Relaxed structures from a DFT study of a regular Al-Sn bond near the interface of amorphous Al2O3 on SnO(001)

They can include metastable forms and reference structures, such as a clean host or a free molecule. Learned potentials proposed many of the starting structures, and made any amorphous part.

A reaction's end (Al50H2O123Sn48), relaxed in r2SCAN+rVV10:
223
Lattice="10.7281 0 0 0 10.7281 0 0 0 28.4067" pbc="T T T"
Sn 9.926 4.708 1.65
Sn 7.067 1.946 1.681
Sn 1.735 2 1.716
Sn 4.507 4.597 1.68
Sn 7.128 7.357 1.657
Sn 9.686 10.093 1.662
Sn 1.812 7.407 1.845
Sn 4.286 9.969 1.883
O 8.525 3.349 2.714
O 0.289 0.713 2.836
O 5.891 5.933 2.819
O 3.208 5.991 2.825
O 8.575 6.036 2.791
O 0.335 8.772 2.808
O 5.645 0.569 2.861
O 8.314 0.686 2.947
O 5.838 3.25 2.935
O 3.16 3.307 2.904
O 0.469 3.396 2.932
O 0.541 6.087 2.91
O 5.701 8.608 2.861
O 8.39 8.722 2.878
O 2.951 0.634 2.977
O 3.014 8.653 3.153
Sn 7.228 4.643 3.948
Sn 9.752 2.042 3.99
Sn 1.837 4.668 4.036
Sn 9.791 7.39 3.983
Sn 7.046 10.013 4.031
Sn 4.42 1.965 4.061
Sn 4.501 7.245 4.061
Sn 1.586 10.079 4.084
Sn 1.747 1.914 6.516
Sn 7.107 1.898 6.512
Sn 4.529 4.558 6.516
Sn 9.891 4.609 6.501
Sn 1.778 7.279 6.513
Sn 7.143 7.267 6.511
Sn 4.354 9.923 6.52
Sn 9.713 9.969 6.514
O 5.693 0.531 7.622
O 0.332 0.586 7.63
O 3.166 3.225 7.644
O 8.533 3.255 7.603
O 3.19 5.909 7.619
O 8.554 5.94 7.637
O 0.35 8.629 7.615
O 5.72 8.579 7.634
O 3.008 0.544 7.689
O 8.37 0.577 7.721
O 5.849 3.214 7.734
O 0.478 3.267 7.707
O 0.514 5.949 7.698
O 5.877 5.898 7.684
O 3.043 8.589 7.746
O 8.404 8.618 7.717
Sn 4.431 1.87 8.812
Sn 9.791 1.916 8.797
Sn 1.846 4.586 8.801
Sn 7.217 4.575 8.802
Sn 4.461 7.234 8.807
Sn 9.823 7.277 8.806
Sn 1.671 9.947 8.807
Sn 7.034 9.939 8.815
Sn 9.915 4.457 11.249
Sn 1.77 1.786 11.256
Sn 7.108 1.817 11.341
Sn 4.613 4.483 11.273
Sn 1.841 7.198 11.252
Sn 7.086 7.212 11.319
Sn 9.684 9.925 11.289
Sn 4.346 9.859 11.357
O 3.24 3.115 12.318
O 3.23 5.82 12.319
O 0.317 8.531 12.347
O 0.304 0.502 12.361
O 8.575 3.163 12.402
O 8.597 5.849 12.362
O 0.56 5.856 12.428
O 2.985 0.466 12.517
O 5.675 0.481 12.462
O 8.343 0.465 12.535
O 0.535 3.16 12.454
O 5.922 5.831 12.501
O 5.708 8.533 12.484
O 5.89 3.157 12.572
O 3.004 8.505 12.564
O 8.394 8.502 12.585
Sn 9.85 7.166 13.368
Sn 1.942 4.45 13.5
Sn 9.837 1.848 13.629
Sn 7.252 4.498 13.64
Sn 1.638 9.887 13.636
Sn 4.418 1.83 13.652
Sn 4.415 7.14 13.664
Sn 7.011 9.884 13.668
O 10.509 4.575 15.617
Al 10.429 6.538 15.884
O 1.537 6.271 16.048
H 6.656 7.485 16.03
H 6.412 6.781 16.094
O 3.122 8.814 16.408
Al 1.402 4.544 16.524
O 0.135 8.213 16.655
O 8.982 6.07 16.93
Al 1.915 7.732 16.941
O 2.629 3.498 17.02
Al 9.565 4.396 17.103
O 8.915 0.063 17.302
O 0.593 1.634 17.299
O 8.665 2.983 17.575
Al 9.901 9.308 17.631
Al 3.899 9.803 17.576
O 5.861 4.08 17.66
Al 2.219 2.021 17.803
O 3.423 0.721 17.885
Al 9.728 1.537 17.876
O 8.342 8.555 17.965
O 5.683 9.425 17.977
O 0.322 4.714 18.051
Al 7.362 10.235 18.18
Al 6.995 2.997 18.371
Al 8.389 6.862 18.391
O 4.404 6.704 18.487
O 1.756 7.117 18.642
O 6.731 1.254 18.696
Al 5.775 5.164 19.028
O 6.795 6.659 18.951
Al 5.565 7.924 18.98
O 3.082 9.332 19.096
O 0.008 9.447 19.204
Al 0.526 5.926 19.363
O 9.615 1.258 19.597
O 9.486 6.192 19.593
O 2.227 1.96 19.669
Al 3.263 6.175 19.687
Al 3.039 0.293 19.814
O 7.112 4.09 19.807
Al 1.607 8.591 19.926
O 7.704 10.135 19.966
O 1.92 5.028 20.187
O 4.595 5.162 20.433
Al 9.561 10.097 20.447
Al 6.449 0.798 20.467
O 4.584 0.6 20.651
O 5.699 8.422 20.708
Al 2.118 3.321 20.803
O 0.567 7.293 20.774
O 3.015 7.373 21.028
Al 10.004 2.046 21.073
O 1.909 10.016 21.083
O 8.96 8.486 21.305
O 6.263 2.313 21.428
Al 9.434 6.697 21.366
Al 7.247 9.021 21.536
O 0.595 3.075 21.598
Al 7.266 3.901 21.579
O 10.076 0.42 21.831
O 3.58 3.183 21.803
O 8.868 3.166 21.833
O 7.882 5.82 21.901
Al 4.473 7.94 21.912
Al 4.64 1.807 21.97
Al 1.502 6.448 22.078
O 6.875 10.697 22.106
Al 4.358 4.858 22.226
O 10.598 5.605 22.356
O 5.002 6.51 22.734
Al 2.108 9.504 22.744
Al 10.126 3.922 22.934
O 2.644 5.304 22.899
O 6.031 4.338 23.016
O 3.868 9.232 22.966
Al 6.744 6.356 23.149
O 6.926 8.251 23.1
O 1.503 7.868 23.229
Al 10.514 0.592 23.545
Al 7.399 0.62 23.621
O 4.401 1.09 23.56
O 1.377 10.634 23.847
O 10.508 2.311 23.932
O 7.303 2.279 24.13
O 8.963 10.691 24.131
O 9.126 4.413 24.348
Al 4.678 9.988 24.361
O 4.009 3.684 24.65
Al 2.666 4.836 24.631
Al 5.876 3.363 24.681
O 6.426 10.408 24.829
O 7.157 6.635 24.856
Al 1.455 7.46 24.937
Al 6.945 8.448 24.907
Al 3.746 1.841 25.099
O 1.082 4.31 25.199
O 5.146 8.412 25.258
Al 8.399 2.993 25.433
O 2.897 6.449 25.409
O 10.679 6.733 25.466
Al 0.499 2.553 25.581
O 3.612 10.621 25.639
O 2.108 1.847 25.707
Al 10.097 5.038 25.706
Al 1.695 0.012 25.818
O 1.433 8.923 25.817
O 5.306 2.044 25.893
O 6.993 4.031 25.91
Al 9.106 10.607 25.92
O 10.703 0.6 25.982
O 8.48 8.869 26.033
Al 4.328 7.212 26.3
Al 6.33 0.749 26.434
O 8.034 1.193 26.428
Al 7.073 5.715 26.358
O 9.864 3.332 26.458
Al 9.601 7.559 26.678
O 8.781 5.981 26.869
O 5.55 6.224 26.998
O 3.43 8.244 27.435
Al 3.894 9.999 27.399
Al 1.609 8.692 27.607
O 5.538 10.506 27.594
O 2.139 10.412 27.698
O 10.685 8.159 27.895

A reaction's end (Al50H2O123Sn48), relaxed in r2SCAN+rVV10:
223
Lattice="10.7281 0 0 0 10.7281 0 0 0 28.4067" pbc="T T T"
Sn 7.032 2.269 1.562
Sn 4.423 4.925 1.613
Sn 9.923 5.032 1.592
Sn 7.118 7.679 1.557
Sn 9.738 10.37 1.593
Sn 1.709 2.292 1.675
Sn 4.27 10.265 1.845
Sn 1.807 7.689 1.92
O 8.469 3.67 2.607
O 5.848 6.258 2.707
O 8.544 6.357 2.72
O 5.636 0.892 2.776
O 0.28 1.006 2.806
O 8.317 0.999 2.781
O 5.782 3.574 2.815
O 5.726 8.929 2.806
O 8.407 9.043 2.784
O 0.356 9.069 2.827
O 2.946 0.935 2.923
O 3.095 3.6 2.86
O 0.427 3.681 2.876
O 3.174 6.285 2.872
O 0.5 6.376 2.925
O 3.036 8.957 3.156
Sn 7.181 4.962 3.837
Sn 9.697 2.353 3.896
Sn 9.741 7.702 3.946
Sn 7.064 10.344 3.923
Sn 4.409 2.285 3.983
Sn 1.789 4.937 4.029
Sn 4.535 7.557 4.025
Sn 1.592 10.405 4.068
Sn 1.711 2.307 6.409
Sn 7.07 2.291 6.382
Sn 4.471 4.919 6.404
Sn 9.84 5.038 6.384
Sn 1.763 7.668 6.408
Sn 7.133 7.657 6.392
Sn 4.366 10.287 6.401
Sn 9.728 10.397 6.4
O 3.009 0.914 7.533
O 5.691 0.896 7.512
O 8.465 3.683 7.457
O 3.147 6.275 7.518
O 5.835 6.263 7.531
O 5.741 8.949 7.538
O 0.373 9.055 7.499
O 0.321 1.016 7.562
O 8.369 1.005 7.587
O 3.099 3.595 7.558
O 5.785 3.579 7.614
O 0.417 3.697 7.57
O 0.467 6.376 7.591
O 8.519 6.364 7.555
O 3.06 8.957 7.622
O 8.419 9.046 7.563
Sn 4.397 2.236 8.692
Sn 9.747 2.363 8.673
Sn 1.79 4.987 8.693
Sn 7.162 4.968 8.675
Sn 4.452 7.604 8.684
Sn 9.809 7.716 8.688
Sn 1.688 10.35 8.691
Sn 7.048 10.341 8.683
Sn 1.722 2.27 11.105
Sn 4.535 4.874 11.108
Sn 9.833 5.003 11.139
Sn 7.071 7.633 11.084
Sn 1.853 7.676 11.101
Sn 9.742 10.508 11.053
Sn 7.057 2.304 11.15
Sn 4.358 10.256 11.156
O 0.389 9.122 12.142
O 8.419 9.077 12.144
O 3.15 3.521 12.203
O 8.465 3.723 12.236
O 3.193 6.236 12.161
O 2.991 0.867 12.261
O 5.681 0.867 12.261
O 0.322 1.046 12.281
O 8.356 1.006 12.291
O 0.432 3.722 12.284
O 5.876 6.207 12.251
O 8.532 6.439 12.328
O 0.504 6.496 12.328
O 5.75 8.906 12.279
O 5.798 3.549 12.427
O 3.06 8.915 12.419
Sn 9.822 7.814 13.124
Sn 1.893 4.92 13.376
Sn 7.064 10.328 13.405
Sn 4.382 2.204 13.48
Sn 9.758 2.353 13.478
Sn 7.147 4.954 13.5
Sn 4.462 7.546 13.474
Sn 1.679 10.363 13.469
H 9.992 6.327 14.492
H 9.651 8.737 14.567
O 10.618 4.149 15.818
Al 10.491 6.102 15.994
O 1.594 5.877 16.252
O 3.096 8.496 16.501
O 0.151 7.826 16.72
Al 1.441 4.182 16.77
O 9.026 5.674 17.04
O 2.695 3.129 17.117
Al 1.929 7.388 17.055
Al 9.619 4.014 17.266
O 0.615 1.312 17.401
O 8.945 10.434 17.377
O 8.678 2.616 17.669
Al 9.924 8.938 17.693
Al 3.915 9.455 17.661
O 5.845 3.71 17.76
Al 2.25 1.662 17.899
O 3.452 0.374 17.98
Al 9.748 1.175 17.962
O 8.361 8.197 18.026
O 5.707 9.081 18.038
O 0.348 4.331 18.263
Al 7.388 9.883 18.251
Al 7.008 2.652 18.455
Al 8.415 6.509 18.468
O 4.41 6.382 18.567
O 6.755 0.908 18.769
O 1.769 6.802 18.763
O 6.807 6.317 18.993
Al 5.791 4.825 19.101
Al 5.587 7.589 19.053
O 3.128 8.994 19.199
O 0.032 9.114 19.27
Al 0.552 5.613 19.507
O 9.632 0.917 19.686
O 9.513 5.899 19.697
O 2.265 1.631 19.761
Al 3.297 5.868 19.797
O 7.158 3.775 19.871
Al 3.078 10.689 19.903
Al 1.632 8.274 20.015
O 7.734 9.794 20.033
O 1.966 4.724 20.307
Al 6.482 0.476 20.538
O 4.639 4.856 20.527
Al 9.6 9.788 20.524
O 4.621 0.282 20.735
O 5.736 8.096 20.778
Al 2.148 3.004 20.883
O 0.597 6.992 20.89
Al 10.03 1.736 21.148
O 3.049 7.064 21.134
O 1.932 9.704 21.16
O 9.002 8.188 21.406
O 6.298 2.005 21.486
Al 9.467 6.405 21.466
Al 7.296 3.597 21.645
Al 7.283 8.713 21.603
O 0.617 2.771 21.659
O 10.12 0.117 21.913
O 3.608 2.881 21.885
O 8.894 2.857 21.912
Al 4.677 1.51 22.033
O 7.913 5.52 21.98
Al 4.515 7.637 21.999
Al 1.54 6.146 22.186
O 6.926 10.396 22.169
Al 4.385 4.553 22.321
O 10.631 5.3 22.445
O 5.029 6.205 22.828
Al 2.143 9.2 22.823
Al 10.152 3.621 23.009
O 2.678 5.006 23.007
O 3.907 8.944 23.033
O 6.066 4.031 23.084
Al 6.773 6.059 23.222
O 6.94 7.955 23.166
O 1.544 7.57 23.33
Al 10.559 0.31 23.626
O 4.451 0.807 23.627
Al 7.444 0.339 23.678
O 1.424 10.348 23.914
O 10.556 2.035 24.004
O 7.345 1.993 24.209
O 9.002 10.414 24.199
O 9.164 4.125 24.432
Al 4.718 9.709 24.422
O 4.056 3.407 24.732
Al 2.711 4.557 24.74
Al 5.917 3.076 24.752
O 7.186 6.349 24.924
O 6.467 10.126 24.882
Al 1.502 7.177 25.042
Al 6.973 8.165 24.97
Al 3.788 1.561 25.162
O 1.123 4.038 25.307
O 5.178 8.136 25.326
Al 8.434 2.712 25.518
O 2.943 6.171 25.524
O 10.717 6.456 25.557
Al 0.537 2.279 25.658
O 3.658 10.355 25.697
O 2.147 1.576 25.753
Al 10.136 4.759 25.788
O 1.485 8.652 25.897
Al 1.736 10.472 25.868
O 0.012 0.328 26.026
O 5.346 1.758 25.965
O 7.023 3.754 25.985
Al 9.145 10.325 25.987
O 8.5 8.592 26.081
Al 7.105 5.44 26.427
Al 4.367 6.966 26.404
Al 6.376 0.458 26.48
O 8.076 0.913 26.502
O 9.898 3.052 26.544
Al 9.619 7.296 26.74
O 8.805 5.714 26.942
O 5.606 5.984 27.096
O 3.478 8.015 27.537
Al 3.926 9.769 27.46
O 5.604 10.2 27.638
Al 1.618 8.483 27.701
O 2.164 10.2 27.727
O 10.669 7.965 27.944

A reaction's end (Al50H2O123Sn48), relaxed in HSE06+D3(BJ):
223
Lattice="10.7281 0 0 0 10.7281 0 0 0 28.4067" pbc="T T T"
Sn 7.071 1.922 1.721
Sn 1.727 2.006 1.749
Sn 4.516 4.595 1.709
Sn 9.92 4.691 1.689
Sn 7.135 7.331 1.696
Sn 9.68 10.077 1.709
Sn 1.806 7.429 1.863
Sn 4.282 9.969 1.896
O 8.525 3.321 2.749
O 3.212 6.013 2.821
O 8.584 6.006 2.838
O 5.634 0.549 2.893
O 0.281 0.718 2.858
O 3.164 3.321 2.927
O 5.899 5.914 2.859
O 0.552 6.097 2.915
O 5.691 8.593 2.862
O 8.384 8.692 2.917
O 0.332 8.775 2.851
O 2.946 0.643 2.989
O 8.308 0.656 2.987
O 5.841 3.23 2.958
O 0.469 3.401 2.972
O 3.011 8.669 3.166
Sn 9.752 2.028 4.02
Sn 7.226 4.618 3.98
Sn 1.843 4.683 4.045
Sn 9.798 7.372 4.011
Sn 4.416 1.961 4.076
Sn 4.495 7.248 4.066
Sn 7.034 9.988 4.052
Sn 1.592 10.085 4.102
Sn 1.744 1.923 6.522
Sn 7.107 1.887 6.518
Sn 4.531 4.563 6.519
Sn 9.893 4.601 6.509
Sn 1.782 7.288 6.518
Sn 7.148 7.255 6.517
Sn 4.355 9.927 6.524
Sn 9.714 9.961 6.522
O 5.688 0.525 7.629
O 0.327 0.588 7.622
O 3.167 3.238 7.642
O 8.534 3.239 7.6
O 3.198 5.922 7.615
O 8.562 5.923 7.64
O 0.352 8.633 7.621
O 5.722 8.572 7.622
O 3.003 0.557 7.683
O 8.367 0.56 7.718
O 5.85 3.209 7.723
O 0.479 3.27 7.715
O 5.885 5.892 7.686
O 0.522 5.952 7.687
O 3.045 8.601 7.746
O 8.406 8.601 7.715
Sn 4.429 1.875 8.8
Sn 9.79 1.908 8.787
Sn 1.85 4.595 8.79
Sn 7.218 4.563 8.792
Sn 4.466 7.239 8.795
Sn 9.828 7.269 8.798
Sn 7.035 9.926 8.803
Sn 1.673 9.955 8.797
Sn 1.766 1.805 11.23
Sn 4.606 4.502 11.243
Sn 9.916 4.457 11.23
Sn 1.842 7.211 11.237
Sn 7.111 1.813 11.3
Sn 7.104 7.211 11.302
Sn 4.351 9.873 11.316
Sn 9.694 9.912 11.276
O 0.304 0.505 12.328
O 3.233 3.143 12.29
O 3.234 5.841 12.298
O 5.673 0.487 12.421
O 8.573 3.149 12.363
O 0.533 3.168 12.435
O 8.614 5.837 12.354
O 0.564 5.865 12.4
O 0.32 8.53 12.354
O 5.718 8.543 12.431
O 8.341 0.45 12.49
O 2.985 0.487 12.47
O 5.89 3.162 12.514
O 5.93 5.837 12.469
O 3.013 8.528 12.525
O 8.404 8.478 12.581
Sn 9.86 7.154 13.356
Sn 1.938 4.467 13.474
Sn 4.42 1.843 13.599
Sn 9.835 1.846 13.587
Sn 7.248 4.488 13.596
Sn 4.426 7.161 13.62
Sn 1.654 9.905 13.6
Sn 7.01 9.887 13.624
O 10.506 4.569 15.651
Al 10.421 6.531 15.892
H 6.691 7.541 15.91
H 6.548 6.81 15.96
O 1.527 6.272 16.066
O 3.104 8.814 16.434
Al 1.391 4.551 16.547
O 0.119 8.212 16.667
O 8.982 6.066 16.949
O 2.602 3.477 17.005
Al 1.895 7.735 16.956
Al 9.573 4.398 17.14
O 8.907 0.058 17.326
O 0.576 1.623 17.331
O 8.669 2.99 17.617
Al 3.888 9.795 17.599
O 5.856 4.066 17.688
Al 9.893 9.304 17.653
Al 2.202 2.013 17.815
O 3.402 0.711 17.9
Al 9.717 1.53 17.908
O 8.337 8.555 17.987
O 5.679 9.423 17.99
O 0.327 4.725 18.078
Al 7.359 10.232 18.205
Al 6.993 2.997 18.404
Al 8.389 6.864 18.403
O 4.404 6.705 18.505
O 6.735 1.253 18.72
O 1.755 7.125 18.656
O 6.791 6.654 18.944
Al 5.768 5.164 19.04
Al 5.567 7.921 18.989
O 3.084 9.334 19.118
O 0.003 9.445 19.219
Al 0.528 5.941 19.384
O 9.611 1.242 19.625
O 9.488 6.205 19.604
O 2.232 1.969 19.678
Al 3.262 6.186 19.704
Al 3.037 0.298 19.822
O 7.098 4.095 19.83
Al 1.607 8.597 19.937
O 7.7 10.133 19.985
O 1.919 5.042 20.204
O 4.585 5.163 20.437
Al 6.443 0.795 20.484
Al 9.561 10.097 20.462
O 4.58 0.612 20.657
O 5.703 8.417 20.712
Al 2.117 3.33 20.808
O 0.57 7.301 20.783
O 3.017 7.379 21.04
Al 10.006 2.034 21.095
O 1.911 10.019 21.087
O 8.957 8.486 21.316
O 6.265 2.307 21.441
Al 9.433 6.701 21.373
Al 7.247 9.024 21.538
O 0.589 3.082 21.584
Al 7.264 3.897 21.593
O 10.084 0.413 21.846
O 3.578 3.187 21.804
O 8.867 3.163 21.83
O 7.889 5.82 21.912
Al 4.48 7.941 21.916
Al 4.639 1.815 21.971
Al 1.507 6.446 22.075
O 6.863 10.693 22.111
Al 4.357 4.86 22.224
O 10.601 5.607 22.347
O 5.006 6.507 22.727
Al 2.112 9.495 22.741
Al 10.127 3.926 22.914
O 2.649 5.307 22.901
O 6.025 4.337 23.012
O 3.871 9.23 22.964
Al 6.743 6.364 23.139
O 6.917 8.253 23.095
O 1.512 7.862 23.227
Al 7.386 0.627 23.618
Al 10.514 0.586 23.563
O 4.403 1.093 23.555
O 1.379 10.624 23.837
O 10.514 2.313 23.908
O 7.301 2.283 24.127
O 8.947 10.697 24.114
O 9.134 4.412 24.331
Al 4.678 9.992 24.353
O 4.008 3.681 24.646
Al 2.673 4.838 24.626
Al 5.872 3.362 24.674
O 7.153 6.643 24.842
O 6.421 10.409 24.824
Al 1.468 7.454 24.931
Al 6.941 8.45 24.896
Al 3.744 1.839 25.089
O 1.089 4.311 25.189
O 5.147 8.421 25.255
Al 8.4 3.006 25.41
O 2.906 6.445 25.408
O 10.69 6.729 25.449
Al 0.503 2.561 25.547
O 3.611 10.627 25.625
O 2.102 1.843 25.687
Al 10.103 5.037 25.685
Al 1.693 0.008 25.794
O 1.448 8.919 25.802
O 10.694 0.588 25.928
O 5.303 2.049 25.884
O 6.994 4.039 25.891
Al 9.091 10.606 25.895
O 8.483 8.866 26.011
Al 7.077 5.722 26.338
Al 4.334 7.22 26.296
Al 6.321 0.751 26.425
O 8.026 1.183 26.425
O 9.868 3.328 26.431
Al 9.611 7.559 26.651
O 8.788 5.984 26.841
O 5.561 6.235 26.985
O 3.431 8.248 27.43
Al 3.886 10.003 27.381
Al 1.609 8.697 27.59
O 5.517 10.526 27.588
O 2.136 10.416 27.675
O 10.693 8.156 27.867

A reaction's end (Al50H2O123Sn48), relaxed in HSE06+D3(BJ):
223
Lattice="10.7281 0 0 0 10.7281 0 0 0 28.4067" pbc="T T T"
Sn 4.465 4.674 1.649
Sn 9.893 4.804 1.638
Sn 7.135 7.489 1.632
Sn 1.71 2.038 1.709
Sn 7.047 2.076 1.652
Sn 9.719 10.177 1.658
Sn 1.808 7.46 1.859
Sn 4.294 10.037 1.873
O 8.477 3.487 2.717
O 5.865 6.047 2.728
O 5.641 0.679 2.808
O 3.182 6.034 2.83
O 8.553 6.171 2.764
O 0.362 8.833 2.807
O 0.289 0.77 2.872
O 8.317 0.819 2.874
O 3.113 3.344 2.873
O 5.795 3.365 2.911
O 0.425 3.453 2.886
O 0.523 6.148 2.897
O 5.727 8.724 2.869
O 8.415 8.857 2.869
O 2.952 0.669 2.953
O 3.041 8.691 3.13
Sn 7.181 4.777 3.908
Sn 4.406 2.043 4.022
Sn 9.726 2.139 3.965
Sn 1.802 4.709 4.008
Sn 4.512 7.316 4.027
Sn 9.784 7.483 3.966
Sn 7.064 10.148 3.99
Sn 1.608 10.13 4.076
Sn 1.734 1.945 6.448
Sn 7.094 2.098 6.437
Sn 4.472 4.642 6.438
Sn 7.167 7.463 6.446
Sn 4.411 10.014 6.444
Sn 9.833 4.743 6.451
Sn 1.773 7.307 6.455
Sn 9.769 10.084 6.454
O 5.732 0.699 7.502
O 5.834 6.067 7.491
O 0.405 8.679 7.539
O 0.375 0.63 7.624
O 3.045 0.556 7.593
O 8.416 0.783 7.555
O 3.104 3.242 7.564
O 0.414 3.318 7.569
O 8.466 3.466 7.601
O 3.151 5.919 7.598
O 8.521 6.147 7.571
O 3.106 8.598 7.616
O 5.783 8.751 7.631
O 5.788 3.389 7.681
O 0.475 6.003 7.652
O 8.465 8.822 7.678
Sn 4.418 1.955 8.724
Sn 9.786 2.037 8.704
Sn 1.793 4.606 8.726
Sn 7.142 4.772 8.719
Sn 4.477 7.316 8.69
Sn 9.836 7.408 8.748
Sn 1.736 9.977 8.731
Sn 7.089 10.155 8.724
Sn 9.873 4.478 11.146
Sn 6.892 7.389 11.074
Sn 1.801 1.726 11.203
Sn 7.042 2.11 11.22
Sn 4.472 4.504 11.221
Sn 2.068 7.222 11.156
Sn 9.668 10.287 11.23
Sn 4.567 9.99 11.273
O 5.654 0.835 12.14
O 8.534 1.008 12.165
O 5.736 6.045 12.19
O 8.373 6.302 12.16
O 0.463 3.132 12.255
O 3.159 3.06 12.298
O 0.7 8.418 12.273
O 3.071 0.381 12.39
O 0.425 0.474 12.419
O 0.331 5.76 12.402
O 3.083 5.751 12.382
O 3.308 8.454 12.376
O 8.534 3.61 12.5
O 5.956 8.712 12.52
O 5.823 3.43 12.564
O 8.867 9.055 12.792
Sn 9.889 7.335 12.891
Sn 9.759 2.016 13.546
Sn 1.824 4.374 13.452
Sn 1.775 9.874 13.544
Sn 4.508 1.859 13.556
Sn 7.146 4.843 13.558
Sn 4.52 7.211 13.597
Sn 7.211 9.478 14.084
H 9.804 7.095 14.643
H 7.406 7.734 14.615
O 10.471 4.535 15.709
O 1.534 6.189 16.104
Al 10.433 6.42 16.051
O 3.113 8.731 16.483
Al 1.383 4.46 16.573
O 0.12 8.11 16.737
O 2.598 3.4 17.038
O 8.948 5.982 17.022
Al 1.916 7.647 17.003
Al 9.547 4.315 17.205
O 0.562 1.58 17.379
O 8.912 10.698 17.378
Al 3.888 9.723 17.641
O 8.652 2.904 17.668
O 5.824 3.968 17.746
Al 9.889 9.214 17.713
O 3.389 0.634 17.945
Al 2.196 1.942 17.858
Al 9.707 1.448 17.957
O 8.331 8.472 18.044
O 5.676 9.344 18.032
O 0.319 4.672 18.111
Al 7.355 10.15 18.251
Al 6.974 2.912 18.453
O 4.388 6.626 18.545
Al 8.369 6.785 18.472
O 1.753 7.047 18.704
O 6.729 1.168 18.766
O 6.769 6.576 18.993
Al 5.548 7.845 19.032
Al 5.752 5.083 19.081
O 3.089 9.256 19.164
O 0.005 9.369 19.271
Al 0.523 5.869 19.437
O 9.607 1.163 19.675
O 2.228 1.896 19.721
O 9.482 6.127 19.66
Al 3.254 6.109 19.75
Al 3.033 0.224 19.866
O 7.096 4.023 19.87
Al 1.611 8.521 19.984
O 7.699 10.055 20.031
O 1.912 4.963 20.246
Al 6.438 0.717 20.528
O 4.577 5.088 20.483
Al 9.562 10.024 20.513
O 4.576 0.539 20.699
O 0.568 7.227 20.829
O 5.696 8.345 20.754
Al 2.113 3.254 20.852
Al 10.002 1.959 21.143
O 3.012 7.305 21.085
O 1.91 9.946 21.129
Al 9.43 6.629 21.426
O 8.955 8.412 21.364
O 6.262 2.234 21.48
O 0.584 3.012 21.627
Al 7.26 3.825 21.633
Al 7.242 8.951 21.578
O 3.572 3.115 21.849
O 10.086 0.34 21.896
O 8.862 3.091 21.874
Al 4.636 1.744 22.011
O 7.885 5.747 21.956
Al 4.476 7.869 21.96
Al 1.503 6.377 22.125
O 6.858 10.62 22.153
Al 4.351 4.787 22.27
O 10.598 5.537 22.396
O 4.999 6.435 22.771
Al 2.111 9.426 22.784
O 2.643 5.236 22.946
Al 10.122 3.855 22.959
O 3.869 9.161 23.005
O 6.021 4.265 23.051
O 6.91 8.18 23.133
Al 6.737 6.293 23.18
O 1.509 7.794 23.273
Al 10.515 0.518 23.617
O 4.402 1.025 23.595
Al 7.385 0.56 23.654
O 10.513 2.249 23.95
O 1.383 10.559 23.877
O 7.299 2.215 24.168
O 8.942 10.629 24.154
O 9.131 4.343 24.377
Al 4.676 9.926 24.393
Al 5.87 3.294 24.714
O 4.006 3.615 24.686
Al 2.671 4.77 24.672
O 7.148 6.574 24.881
Al 6.937 8.383 24.933
O 6.42 10.343 24.859
Al 1.466 7.386 24.977
Al 3.742 1.771 25.129
O 1.086 4.246 25.235
O 5.145 8.353 25.29
Al 8.398 2.936 25.455
O 2.906 6.378 25.453
O 10.688 6.662 25.493
Al 0.502 2.496 25.59
O 2.1 1.778 25.726
Al 10.1 4.971 25.729
O 3.612 10.564 25.664
O 1.448 8.852 25.843
Al 1.695 10.67 25.833
O 5.301 1.983 25.923
O 6.99 3.971 25.932
Al 9.088 10.536 25.934
O 10.691 0.52 25.953
O 8.475 8.8 26.043
Al 4.334 7.158 26.337
Al 7.073 5.655 26.376
Al 6.324 0.686 26.454
O 8.028 1.119 26.461
O 9.866 3.261 26.476
Al 9.602 7.497 26.687
O 8.781 5.92 26.88
O 5.562 6.174 27.03
Al 3.887 9.945 27.424
O 3.435 8.191 27.467
Al 1.604 8.638 27.634
O 5.531 10.452 27.613
O 2.13 10.358 27.706
O 10.674 8.113 27.898
